Relaxed structures from a DFT study of these cases:
- MoCl5 adsorbed on a full inhibitor layer of butylamine (bound by BuNH2 → C4H10N* + ½ H2; 5.9 per nm²) on bare Mo(110)
- the reaction [C4H10N]* + MoCl5 → Cl* + [C4H10N]MoCl4 at a full inhibitor layer of butylamine (bound by BuNH2 → C4H10N* + ½ H2; 5.9 per nm²) on bare Mo(110)
- the reaction MoCl5 → MoCl5* (between the inhibitors) at a full inhibitor layer of butylamine (bound by BuNH2 → C4H10N* + ½ H2; 5.9 per nm²) on bare Mo(110)
- MoCl5 adsorbed on a full inhibitor layer of butylamine (bound by BuNH2 → C4H10N* + ½ H2; 5.9 per nm²), less one molecule per cell, on bare Mo(110)
- the reaction [C4H10N]* + MoCl5 → Cl* + [C4H10N]MoCl4* at a full inhibitor layer of butylamine (bound by BuNH2 → C4H10N* + ½ H2; 5.9 per nm²), less one molecule per cell, on bare Mo(110)
- the reaction MoCl5 → MoCl4* + Cl* at a full inhibitor layer of butylamine (bound by BuNH2 → C4H10N* + ½ H2; 5.9 per nm²), less one molecule per cell, on bare Mo(110)
- the reaction MoCl5 → MoCl5* (between the inhibitors) at a full inhibitor layer of butylamine (bound by BuNH2 → C4H10N* + ½ H2; 5.9 per nm²), less one molecule per cell, on bare Mo(110)

They can include metastable forms and reference structures, such as a clean host or a free molecule. Learned potentials proposed many of the starting structures, and made any amorphous part.

A slab (C32Cl5H80Mo89N8, net moment 1.9 μB), relaxed in r2SCAN+rVV10 with the first 44 atoms held:
214
Lattice="12.9631 0 0 -6.1003 11.8623 0 0 0 30" pbc="T T F"
Mo 6.482 0 6
Mo 9.15 0.539 6
Mo 11.819 1.078 6
Mo 1.525 1.618 6
Mo 4.194 2.157 6
Mo 6.863 2.696 6
Mo 9.532 3.235 6
Mo -0.762 3.774 6
Mo 1.906 4.314 6
Mo 4.575 4.853 6
Mo 7.244 5.392 6
Mo -3.05 5.931 6
Mo -0.381 6.47 6
Mo 2.288 7.01 6
Mo 4.957 7.549 6
Mo 7.625 8.088 6
Mo -2.669 8.627 6
Mo 0 9.166 6
Mo 2.669 9.706 6
Mo 5.338 10.245 6
Mo -4.957 10.784 6
Mo -2.288 11.323 6
Mo 0 0 8.223
Mo 2.669 0.539 8.223
Mo 5.338 1.078 8.223
Mo 8.007 1.618 8.223
Mo 10.676 2.157 8.223
Mo 0.381 2.696 8.223
Mo 3.05 3.235 8.223
Mo 5.719 3.774 8.223
Mo 8.388 4.314 8.223
Mo -1.906 4.853 8.223
Mo 0.763 5.392 8.223
Mo 3.431 5.931 8.223
Mo 6.1 6.47 8.223
Mo 8.769 7.01 8.223
Mo -1.525 7.549 8.223
Mo 1.144 8.088 8.223
Mo 3.813 8.627 8.223
Mo 6.482 9.166 8.223
Mo -3.813 9.706 8.223
Mo -1.144 10.245 8.223
Mo 1.525 10.784 8.223
Mo 4.194 11.323 8.223
Mo 9.149 0.538 10.431
Mo 4.182 2.154 10.414
Mo 1.918 4.321 10.427
Mo 7.257 5.412 10.438
Mo -0.003 9.166 10.431
Mo -4.952 10.783 10.426
Mo 6.485 0.004 10.466
Mo 11.809 1.07 10.466
Mo 1.52 1.601 10.455
Mo 6.855 2.701 10.467
Mo 9.542 3.247 10.479
Mo -0.732 3.789 10.479
Mo 4.589 4.872 10.465
Mo 9.909 5.909 10.454
Mo -0.392 6.452 10.485
Mo 2.282 6.998 10.477
Mo 4.936 7.535 10.466
Mo 7.619 8.078 10.469
Mo -2.66 8.62 10.466
Mo 2.661 9.708 10.467
Mo 5.355 10.252 10.464
Mo -2.295 11.323 10.469
Mo 2.672 0.565 12.543
Mo 10.675 2.145 12.51
Mo 3.071 3.232 12.545
Mo 5.753 3.775 12.538
Mo -1.536 7.523 12.524
Mo 6.487 9.169 12.53
Mo 1.522 10.778 12.517
Mo 0.419 2.687 12.554
Mo 8.415 4.257 12.623
Mo 3.431 5.827 12.64
Mo 8.743 7.064 12.637
Mo 3.777 8.714 12.605
Mo -3.777 9.706 12.646
Mo -1.161 10.264 12.647
Mo 12.941 0.015 12.673
Mo 5.351 1.067 12.658
Mo 7.978 1.598 12.669
Mo 0.766 5.416 12.695
Mo 6.1 6.476 12.744
Mo 1.163 8.074 12.661
Mo 4.235 11.304 12.663
Mo -1.907 4.844 12.843
N 2.469 8.458 14.349
N 6.663 1.141 14.373
N 9.627 4.154 14.415
N 4.662 6.186 14.36
N 7.449 7.005 14.368
N -2.483 9.946 14.362
N 5.495 11.689 14.394
N -0.487 5.353 14.457
H 9.668 3.159 14.646
H 6.705 0.186 14.731
H 11.158 1.841 14.79
H 4.557 7.102 14.797
H 2.552 7.554 14.817
H -2.405 9.019 14.781
H 7.29 9.06 14.826
H 1.125 0.915 14.873
H 0.499 2.572 14.948
H 7.521 6.143 14.904
H -0.452 7.418 14.873
H 2.328 10.478 14.915
H 5.622 10.83 14.926
H 4.94 4.217 15.004
H -0.386 4.504 15.01
H 3.653 0.055 15.098
H 6.817 3.029 15.271
C 7.178 8.074 15.336
C 11.35 0.906 15.36
C 4.896 5.226 15.443
C -0.601 6.462 15.421
C 2.306 9.477 15.395
H 9.56 5.903 15.54
C -2.615 10.896 15.481
C 0.782 1.695 15.578
C 6.534 2.009 15.559
C 9.374 4.838 15.689
H 6.141 8.01 15.7
H -1.611 6.502 15.848
H 10.44 0.69 15.934
H 5.484 2.044 15.885
H 2.797 2.415 15.882
H 5.874 5.418 15.909
H 1.326 9.37 15.877
H -3.638 10.867 15.882
H 8.306 4.739 15.954
H 4.365 9.661 15.982
H 2.895 4.838 16.072
H 1.415 6.508 16.153
H -3.819 8.17 16.21
H -0.605 10.636 16.176
C -0.454 1.193 16.299
H 8.451 1.513 16.364
C 1.934 2.098 16.477
C 3.809 5.26 16.503
C 8.107 8.027 16.54
C 3.402 9.418 16.45
C 0.408 6.371 16.557
C -1.624 10.56 16.583
C 7.405 1.513 16.698
H -1.717 4.344 16.651
H 3.588 6.31 16.736
H 3.491 8.381 16.8
H -1.762 9.499 16.838
H 12.761 0.28 16.853
H 7.147 0.465 16.9
C 10.173 4.315 16.872
H 9.925 3.26 17.046
H 0.39 5.352 16.969
H 8.055 7.013 16.954
H 2.239 1.26 17.107
H -0.769 1.918 17.058
H 1.651 2.909 17.151
H 0.144 8.382 17.284
H -5.11 10.041 17.286
H 3.022 11.353 17.302
H 4.557 0.576 17.643
H 4.554 3.541 17.557
C 7.763 9.009 17.649
C 3.144 10.322 17.646
C 0.155 7.363 17.686
H 7.489 3.366 17.784
C 4.19 4.547 17.793
H -2.888 6.185 17.919
H 6.713 8.876 17.931
C -1.746 11.382 17.857
C 7.265 2.312 17.985
C 9.889 5.126 18.133
H 6.159 5.472 18.063
H -0.846 7.193 18.099
H 2.189 10.037 18.101
H -2.777 11.339 18.227
H 6.224 2.282 18.321
H 5.203 10.595 18.274
H 3.296 4.397 18.402
H 8.821 5.055 18.373
H 2.195 7.451 18.423
C 5.227 5.305 18.613
H -3.258 8.884 18.61
H 0.233 10.899 18.599
C 4.248 10.263 18.689
H 9.215 1.772 18.789
C 1.187 7.258 18.801
H 4.839 6.284 18.91
C -4.317 8.808 18.873
C -0.805 10.876 18.942
C 8.165 1.788 19.096
H -1.172 4.812 19.131
H 4.383 9.245 19.065
H 1.189 6.26 19.245
H -1.043 9.844 19.21
C -2.239 4.696 19.327
H 8.486 7.816 19.305
H 7.885 0.768 19.371
Cl 0.522 0.357 19.509
H 5.476 4.761 19.524
H 4.026 10.904 19.543
H 10.562 3.645 19.573
H 0.987 7.979 19.595
H -4.515 9.551 19.645
Cl 1.135 3.55 19.802
H -0.885 11.476 19.847
H 8.089 2.403 19.994
Cl 4.064 2.16 20.247
H -2.481 5.286 20.212
Mo 1.958 1.532 20.848
Cl -3.299 11.361 21.678
Cl 1.204 2.207 22.84

A slab (C32H80Mo88N8), relaxed in r2SCAN+rVV10 with the first 44 atoms held:
208
Lattice="12.9631 0 0 -6.1003 11.8623 0 0 0 27.5" pbc="T T F"
Mo 6.482 0 6
Mo 9.15 0.539 6
Mo 11.819 1.078 6
Mo 1.525 1.618 6
Mo 4.194 2.157 6
Mo 6.863 2.696 6
Mo 9.532 3.235 6
Mo -0.762 3.774 6
Mo 1.906 4.314 6
Mo 4.575 4.853 6
Mo 7.244 5.392 6
Mo -3.05 5.931 6
Mo -0.381 6.47 6
Mo 2.288 7.01 6
Mo 4.957 7.549 6
Mo 7.625 8.088 6
Mo -2.669 8.627 6
Mo 0 9.166 6
Mo 2.669 9.706 6
Mo 5.338 10.245 6
Mo -4.957 10.784 6
Mo -2.288 11.323 6
Mo 0 0 8.223
Mo 2.669 0.539 8.223
Mo 5.338 1.078 8.223
Mo 8.007 1.618 8.223
Mo 10.676 2.157 8.223
Mo 0.381 2.696 8.223
Mo 3.05 3.235 8.223
Mo 5.719 3.774 8.223
Mo 8.388 4.314 8.223
Mo -1.906 4.853 8.223
Mo 0.763 5.392 8.223
Mo 3.431 5.931 8.223
Mo 6.1 6.47 8.223
Mo 8.769 7.01 8.223
Mo -1.525 7.549 8.223
Mo 1.144 8.088 8.223
Mo 3.813 8.627 8.223
Mo 6.482 9.166 8.223
Mo -3.813 9.706 8.223
Mo -1.144 10.245 8.223
Mo 1.525 10.784 8.223
Mo 4.194 11.323 8.223
Mo 9.15 0.538 10.429
Mo 4.181 2.151 10.418
Mo 1.923 4.322 10.424
Mo 7.255 5.413 10.443
Mo -0.003 9.169 10.429
Mo -4.954 10.786 10.435
Mo 6.485 0.005 10.465
Mo 11.806 1.069 10.466
Mo 1.518 1.601 10.459
Mo 6.857 2.702 10.468
Mo 9.542 3.249 10.478
Mo -0.735 3.79 10.472
Mo 4.591 4.873 10.465
Mo 9.907 5.91 10.454
Mo -0.392 6.454 10.478
Mo 2.282 7.003 10.467
Mo 4.939 7.533 10.468
Mo 7.616 8.072 10.478
Mo -2.662 8.621 10.468
Mo 2.664 9.709 10.467
Mo 5.355 10.249 10.469
Mo -2.295 11.323 10.47
Mo 10.679 2.151 12.513
Mo 0.405 2.68 12.54
Mo 3.068 3.223 12.55
Mo 5.758 3.775 12.531
Mo -1.536 7.526 12.514
Mo 6.483 9.154 12.522
Mo 1.525 10.782 12.51
Mo 2.662 0.566 12.559
Mo 8.419 4.262 12.627
Mo 3.433 5.841 12.623
Mo 8.747 7.055 12.646
Mo 3.777 8.708 12.608
Mo -1.162 10.273 12.65
Mo 12.943 0.029 12.685
Mo 5.344 1.067 12.664
Mo 7.982 1.601 12.663
Mo 0.778 5.419 12.674
Mo 1.157 8.075 12.655
Mo -3.773 9.706 12.658
Mo 4.247 11.302 12.668
Mo -1.891 4.85 12.843
Mo 6.095 6.449 12.802
N 6.665 1.165 14.382
N 9.653 4.137 14.417
N 4.591 6.157 14.407
N 7.485 6.964 14.411
N 2.453 8.456 14.356
N -2.46 9.927 14.387
N 5.534 11.61 14.427
N -0.428 5.299 14.461
H 9.659 3.131 14.613
H 6.701 0.203 14.719
H 4.487 7.075 14.839
H 2.522 7.541 14.803
H -2.381 8.99 14.785
H 7.543 6.094 14.936
H 7.392 9.013 14.868
H 5.663 10.708 14.883
H 11.109 1.69 14.985
H -0.322 4.418 14.958
H -0.284 7.33 14.972
H 2.38 10.462 14.966
H 3.605 0.024 15.133
H 4.836 4.19 15.094
H 1.18 1.005 15.251
H 6.807 3.045 15.295
H 0.362 2.537 15.384
C 7.246 8.036 15.378
C 2.297 9.454 15.417
C 11.318 0.724 15.475
C 4.468 5.153 15.475
C -0.442 6.359 15.477
C -2.596 10.857 15.514
C 6.565 2.011 15.578
H 9.693 5.854 15.588
C 9.481 4.79 15.714
H 3.403 4.982 15.699
H 6.205 8.01 15.735
H 1.296 9.385 15.866
H 10.391 0.421 15.982
C 0.677 1.659 15.974
H 5.531 2.014 15.957
H 8.427 4.716 16.038
H -1.424 6.425 15.966
H -3.601 10.779 15.954
H 1.617 6.249 16.106
H 4.338 9.557 16.077
H -0.553 10.738 16.161
H 8.533 1.544 16.271
H -3.756 8.129 16.269
C 12.405 0.963 16.52
H -1.575 4.191 16.515
C 3.357 9.309 16.503
H 2.549 2.555 16.595
C 0.619 6.16 16.554
C 8.169 7.972 16.589
C -1.552 10.593 16.591
C 7.508 1.517 16.664
H 6.262 5.425 16.659
C 10.338 4.193 16.822
C 5.174 5.517 16.775
H 3.41 8.25 16.793
H 7.285 0.459 16.853
H 0.556 5.126 16.922
H -1.604 9.531 16.874
H 12.69 0.006 16.976
C 1.661 2.1 17.043
H 10.063 3.141 16.962
H 4.98 6.573 17.011
H 8.125 6.958 17.004
H 11.969 1.568 17.326
H -5.123 9.98 17.295
H 0.544 8.151 17.37
H 2.954 11.195 17.443
H 4.499 0.646 17.57
H 1.987 1.251 17.648
H 1.21 2.833 17.72
H 4.87 3.604 17.706
C 0.476 7.119 17.73
C 7.796 8.957 17.686
C 3.084 10.151 17.74
H 7.617 3.348 17.776
C -1.722 11.452 17.836
C 4.7 4.659 17.941
C 7.429 2.286 17.973
H 3.615 4.772 18.044
H -2.605 6.01 17.969
H 6.754 8.785 17.977
C 10.196 4.939 18.144
H -0.529 7.016 18.157
H 2.13 9.836 18.18
H -2.749 11.348 18.205
H 6.41 2.227 18.37
H 2.53 6.994 18.424
H 5.131 10.44 18.383
H 9.165 4.849 18.508
H 9.427 1.743 18.634
H -3.219 8.979 18.639
H 0.287 11.172 18.601
C 1.515 6.883 18.817
C 4.188 10.059 18.782
H -0.763 4.561 18.871
C -4.268 8.827 18.908
C -0.746 11.077 18.943
C 8.405 1.769 19.023
H 4.353 9.022 19.091
C -1.796 4.443 19.207
H 6.467 4.917 19.174
H 1.433 5.872 19.225
H 8.147 0.752 19.327
C 5.382 5.023 19.252
H 8.61 7.829 19.347
H -0.892 10.039 19.256
H 11.011 3.383 19.42
H 5.173 6.062 19.522
H 1.401 7.587 19.644
H -4.523 9.556 19.68
H 3.947 10.638 19.675
H -0.866 11.713 19.823
H 8.403 2.395 19.917
H 5.043 4.39 20.075
H -1.907 4.992 20.144

A slab (C32Cl5H80Mo89N8), relaxed in r2SCAN+rVV10 with the first 44 atoms held:
214
Lattice="12.9631 0 0 -6.1003 11.8623 0 0 0 30" pbc="T T F"
Mo 6.482 0 6
Mo 9.15 0.539 6
Mo 11.819 1.078 6
Mo 1.525 1.618 6
Mo 4.194 2.157 6
Mo 6.863 2.696 6
Mo 9.532 3.235 6
Mo -0.762 3.774 6
Mo 1.906 4.314 6
Mo 4.575 4.853 6
Mo 7.244 5.392 6
Mo -3.05 5.931 6
Mo -0.381 6.47 6
Mo 2.288 7.01 6
Mo 4.957 7.549 6
Mo 7.625 8.088 6
Mo -2.669 8.627 6
Mo 0 9.166 6
Mo 2.669 9.706 6
Mo 5.338 10.245 6
Mo -4.957 10.784 6
Mo -2.288 11.323 6
Mo 0 0 8.223
Mo 2.669 0.539 8.223
Mo 5.338 1.078 8.223
Mo 8.007 1.618 8.223
Mo 10.676 2.157 8.223
Mo 0.381 2.696 8.223
Mo 3.05 3.235 8.223
Mo 5.719 3.774 8.223
Mo 8.388 4.314 8.223
Mo -1.906 4.853 8.223
Mo 0.763 5.392 8.223
Mo 3.431 5.931 8.223
Mo 6.1 6.47 8.223
Mo 8.769 7.01 8.223
Mo -1.525 7.549 8.223
Mo 1.144 8.088 8.223
Mo 3.813 8.627 8.223
Mo 6.482 9.166 8.223
Mo -3.813 9.706 8.223
Mo -1.144 10.245 8.223
Mo 1.525 10.784 8.223
Mo 4.194 11.323 8.223
Mo 9.157 0.55 10.422
Mo 11.793 1.082 10.44
Mo 1.527 1.625 10.425
Mo 4.184 2.138 10.43
Mo 1.907 4.311 10.446
Mo 7.245 5.416 10.443
Mo -2.67 8.606 10.448
Mo -0.006 9.158 10.441
Mo -4.943 10.797 10.443
Mo -2.255 11.303 10.449
Mo 6.502 0.011 10.459
Mo 6.844 2.691 10.465
Mo 9.534 3.261 10.472
Mo -0.773 3.807 10.456
Mo 4.577 4.863 10.476
Mo 9.889 5.922 10.459
Mo -0.388 6.446 10.457
Mo 2.287 7.009 10.461
Mo 4.935 7.537 10.485
Mo 7.611 8.088 10.492
Mo 2.675 9.712 10.476
Mo 5.34 10.237 10.454
Mo 0.036 0.02 12.55
Mo 5.75 3.748 12.53
Mo 1.517 10.778 12.5
Mo 2.776 0.516 12.563
Mo 8.035 1.615 12.644
Mo 10.685 2.055 12.551
Mo 0.373 2.688 12.584
Mo 2.983 3.244 12.641
Mo 8.41 4.238 12.628
Mo 0.75 5.44 12.628
Mo 3.456 5.836 12.642
Mo 8.68 7.031 12.647
Mo -1.588 7.574 12.554
Mo 1.193 8.042 12.643
Mo 3.772 8.687 12.645
Mo 6.437 9.182 12.56
Mo -1.106 10.197 12.58
Mo -3.779 9.692 12.718
Mo 5.403 1.075 12.779
Mo -1.938 4.938 12.785
Mo 6.094 6.466 12.784
Mo 4.202 11.315 12.787
N -2.113 9.193 14.237
N 6.948 1.027 14.378
N 9.655 4.216 14.403
N -0.462 5.259 14.384
N 4.693 6.096 14.427
N 7.509 6.777 14.427
H -2.589 8.268 14.359
N 2.445 8.255 14.383
Mo 1.513 1.298 14.615
H 9.782 3.218 14.582
Cl -5.34 10.667 14.618
H 7.013 0.054 14.686
H 2.566 7.305 14.74
Cl 3.918 0.723 14.84
Cl -0.823 2.161 14.805
H 7.61 5.857 14.834
N 4.392 11.179 14.761
H -0.412 4.363 14.861
H 4.609 6.991 14.909
H 4.771 4.093 15.041
H -0.17 7.231 14.993
H 5.004 10.41 15.022
Cl 2.359 3.506 15.059
H 2.209 10.145 15.241
C 5.037 5.083 15.432
C -0.492 6.277 15.434
H 6.331 8.237 15.398
H 6.515 2.766 15.477
C 7.305 7.734 15.531
H 8.056 8.518 15.47
C 2.089 9.098 15.534
H -1.062 10.509 15.493
C 7.076 1.836 15.609
H 6.122 5.059 15.597
C -1.591 9.559 15.572
H 8.128 2.125 15.746
C 9.393 4.797 15.727
H 9.582 5.872 15.684
H 10.041 1.091 15.766
H -1.52 6.435 15.793
H 1.034 8.952 15.791
H -0.848 8.814 15.864
C 10.126 0.022 15.979
H 8.326 4.674 15.976
H 3.028 11.575 16.321
H 1.441 6.08 16.356
H -3.451 10.302 16.384
C 0.391 5.928 16.625
H 3.976 9.014 16.558
H 12.135 0.1 16.728
H -1.726 4.25 16.727
H 3.283 5.294 16.657
C -2.632 9.64 16.675
H 6.873 0.031 16.767
H 0.302 4.857 16.848
C 4.368 5.289 16.781
H -3.058 8.639 16.839
C 2.926 8.779 16.766
H 5.524 1.134 16.941
C 6.614 1.096 16.862
H 9.945 3.085 16.893
C 10.159 4.161 16.877
C 7.377 7.171 16.944
H 2.886 7.696 16.932
H 6.821 6.235 17.034
Cl 1.553 1.033 17.061
C 5.052 11.644 17.081
H 4.649 6.274 17.179
H 8.415 6.934 17.192
H 4.622 3.225 17.305
H 5.131 10.565 17.26
H 0.124 7.801 17.637
H 5.802 8.401 17.715
C 4.772 4.206 17.77
H -1.724 11.201 17.819
C 0.038 6.735 17.865
H 7.394 9.111 17.886
H 2.437 10.559 17.887
H 5.846 4.302 17.969
C 6.842 8.167 17.965
C 2.462 9.477 18.04
C -2.023 10.16 17.973
H 8.336 1.51 18.07
C 7.251 1.639 18.133
H -1.016 6.569 18.113
H 10.808 1.565 18.208
H 7.079 2.717 18.196
C 9.765 4.774 18.218
H -2.987 5.849 18.192
H -1.108 9.601 18.205
H 1.428 9.186 18.252
C 10.858 0.489 18.396
H 8.68 4.689 18.352
H 9.874 0.191 18.775
H 1.966 6.514 18.822
H 2.941 4.046 18.903
H -3.891 10.659 18.937
H -0.073 0.585 19.134
C 3.998 4.261 19.078
C 0.909 6.387 19.06
H 4.35 9.54 19.104
C -2.99 10.078 19.145
C 3.337 9.162 19.246
H -1.402 4.129 19.251
H -3.288 9.042 19.333
H 0.781 11.742 19.346
C 6.715 0.96 19.386
C 10.479 4.146 19.406
H 0.769 5.344 19.353
C 6.912 7.628 19.386
H 3.409 8.085 19.416
C 11.916 0.22 19.461
H 5.638 1.12 19.484
H 4.07 5.249 19.543
H 6.323 6.711 19.483
H 10.154 3.115 19.561
H 7.941 7.389 19.666
H 5.913 11.011 19.659
H 4.373 3.527 19.794
H 0.682 7.013 19.925
H 6.53 8.35 20.111
H -2.542 10.468 20.061
H 2.94 9.618 20.156
H 7.197 1.34 20.288
H 10.28 4.698 20.326
H 11.661 0.709 20.404

A slab (C32Cl5H80Mo89N8), relaxed in r2SCAN+rVV10 with the first 44 atoms held:
214
Lattice="12.9631 0 0 -6.1003 11.8623 0 0 0 30" pbc="T T F"
Mo 6.482 0 6
Mo 9.15 0.539 6
Mo 11.819 1.078 6
Mo 1.525 1.618 6
Mo 4.194 2.157 6
Mo 6.863 2.696 6
Mo 9.532 3.235 6
Mo -0.762 3.774 6
Mo 1.906 4.314 6
Mo 4.575 4.853 6
Mo 7.244 5.392 6
Mo -3.05 5.931 6
Mo -0.381 6.47 6
Mo 2.288 7.01 6
Mo 4.957 7.549 6
Mo 7.625 8.088 6
Mo -2.669 8.627 6
Mo 0 9.166 6
Mo 2.669 9.706 6
Mo 5.338 10.245 6
Mo -4.957 10.784 6
Mo -2.288 11.323 6
Mo 0 0 8.223
Mo 2.669 0.539 8.223
Mo 5.338 1.078 8.223
Mo 8.007 1.618 8.223
Mo 10.676 2.157 8.223
Mo 0.381 2.696 8.223
Mo 3.05 3.235 8.223
Mo 5.719 3.774 8.223
Mo 8.388 4.314 8.223
Mo -1.906 4.853 8.223
Mo 0.763 5.392 8.223
Mo 3.431 5.931 8.223
Mo 6.1 6.47 8.223
Mo 8.769 7.01 8.223
Mo -1.525 7.549 8.223
Mo 1.144 8.088 8.223
Mo 3.813 8.627 8.223
Mo 6.482 9.166 8.223
Mo -3.813 9.706 8.223
Mo -1.144 10.245 8.223
Mo 1.525 10.784 8.223
Mo 4.194 11.323 8.223
Mo 9.152 0.543 10.407
Mo 11.798 1.08 10.45
Mo 1.536 1.619 10.436
Mo 4.182 2.141 10.435
Mo 7.246 5.415 10.434
Mo -2.666 8.625 10.448
Mo 0.002 9.163 10.417
Mo 0.4 11.854 10.439
Mo 6.846 2.69 10.454
Mo 9.531 3.253 10.46
Mo -0.774 3.824 10.46
Mo 1.905 4.332 10.452
Mo 4.584 4.877 10.504
Mo 9.888 5.922 10.459
Mo -0.406 6.465 10.456
Mo 2.279 6.995 10.486
Mo 4.935 7.525 10.459
Mo 7.622 8.084 10.482
Mo 2.68 9.698 10.469
Mo 5.341 10.24 10.462
Mo -4.953 10.794 10.461
Mo -2.273 11.301 10.458
Mo 10.656 2.031 12.536
Mo 5.818 3.783 12.519
Mo -1.535 7.551 12.493
Mo 6.402 9.101 12.546
Mo 1.517 10.776 12.48
Mo 2.726 0.538 12.599
Mo 8.034 1.588 12.634
Mo 0.355 2.692 12.567
Mo 8.402 4.231 12.608
Mo 1.162 8.066 12.64
Mo -1.146 10.216 12.63
Mo -6.008 11.833 12.619
Mo 5.425 1.026 12.702
Mo 2.967 3.232 12.673
Mo 0.67 5.438 12.745
Mo 3.546 5.904 12.698
Mo 8.751 7.038 12.652
Mo 3.757 8.674 12.656
Mo -1.963 4.895 12.778
Mo 6.16 6.496 12.818
Mo -3.736 9.675 12.759
Mo 4.208 11.299 12.762
N 6.93 0.927 14.342
N 9.629 4.078 14.381
N -0.68 5.396 14.435
N 2.385 8.274 14.404
N -2.255 9.553 14.379
Mo 1.531 1.644 14.482
H 9.739 3.069 14.518
N 4.834 6.205 14.458
N 7.625 6.703 14.459
Cl 7.44 10.301 14.464
Cl 3.963 1.779 14.636
Cl 2.249 4.826 14.552
H 0.875 11.812 14.643
H -2.233 8.573 14.667
N 4.415 11.076 14.729
Cl -0.856 2.145 14.756
H 7.692 5.752 14.796
H 2.517 7.34 14.788
H 4.72 7.098 14.935
H -0.461 7.422 14.938
H -0.584 4.53 14.964
H 4.963 10.249 14.952
H 4.696 4.211 15.101
H 2.15 10.176 15.243
H 6.579 2.686 15.442
C -0.781 6.479 15.418
H -2.271 11.369 15.424
C 5.066 5.169 15.476
C 2.014 9.132 15.543
C 7.094 1.728 15.572
H 6.143 5.028 15.633
C 7.447 7.582 15.637
H 6.463 8.067 15.573
H 8.181 8.382 15.588
C -2.024 10.326 15.613
H 8.158 1.968 15.709
C 9.379 4.599 15.733
H 9.565 5.672 15.731
H -1.829 6.62 15.721
H 10.146 0.98 15.772
H 0.949 8.997 15.783
H -0.949 10.293 15.854
H 8.313 4.468 15.983
C 4.149 11.774 15.973
H 3.186 11.461 16.4
H 1.108 6.417 16.469
H 6.219 11.823 16.544
H 3.897 9.031 16.572
H -1.732 3.99 16.688
H 3.347 5.58 16.709
C 0.047 6.254 16.68
H -3.864 10.084 16.703
C 6.602 1.015 16.827
C 4.426 5.45 16.829
C 2.843 8.815 16.783
C -2.804 9.845 16.829
H 0.76 11.811 16.759
H 5.509 1.059 16.884
Cl 1.642 1.696 16.922
H 9.92 2.849 16.854
C 10.154 3.921 16.856
H -2.724 8.752 16.915
H -0.035 5.202 16.984
C 7.573 6.974 17.029
H 2.791 7.734 16.96
C 5.264 11.525 16.984
H 7.059 6.013 17.11
H 4.813 6.397 17.225
H 5.337 10.445 17.169
H 8.622 6.785 17.265
H 4.411 3.371 17.378
H -0.26 8.198 17.546
C 4.681 4.333 17.831
C -0.394 7.148 17.83
H 5.954 8.135 17.84
H 2.412 10.607 17.923
H -1.47 7.025 17.992
H 7.521 8.895 18.001
H -2.403 11.584 18.015
H 8.306 1.409 18.07
H 11.238 1.471 18.107
C 7.224 1.59 18.093
H 7.103 2.678 18.093
H 5.754 4.289 18.052
C 7.006 7.931 18.073
C 2.408 9.522 18.064
C -2.287 10.498 18.106
C 9.81 4.508 18.222
H 10.093 5.565 18.234
H -1.21 10.306 18.198
C 11.192 0.397 18.303
H 1.372 9.255 18.291
H 8.724 4.49 18.367
H 10.199 0.193 18.725
H 0.295 0.265 18.913
H 2.819 4.465 18.919
H 1.433 6.912 18.974
C 3.891 4.519 19.119
C 0.353 6.845 19.12
H 4.328 9.501 19.071
H -1.394 3.713 19.219
C 3.303 9.168 19.245
C 12.271 0.028 19.313
H -4.066 10.253 19.318
C 6.624 1.007 19.363
H 5.553 1.217 19.419
C 10.491 3.796 19.383
H 3.332 8.088 19.409
C -3.002 10.008 19.356
H 0.645 11.783 19.39
H 10.101 2.784 19.508
H 0.134 5.83 19.461
C 7.117 7.382 19.488
H -2.914 8.923 19.459
H 6.145 10.822 19.545
H 4.103 5.491 19.575
H 6.577 6.436 19.582
H 8.16 7.195 19.756
H 4.13 3.747 19.852
H 0.079 7.535 19.92
H 6.705 8.077 20.223
H 2.954 9.637 20.168
H 12.146 0.574 20.251
H 7.096 1.419 20.257
H 10.332 4.332 20.321
H -2.591 10.465 20.258
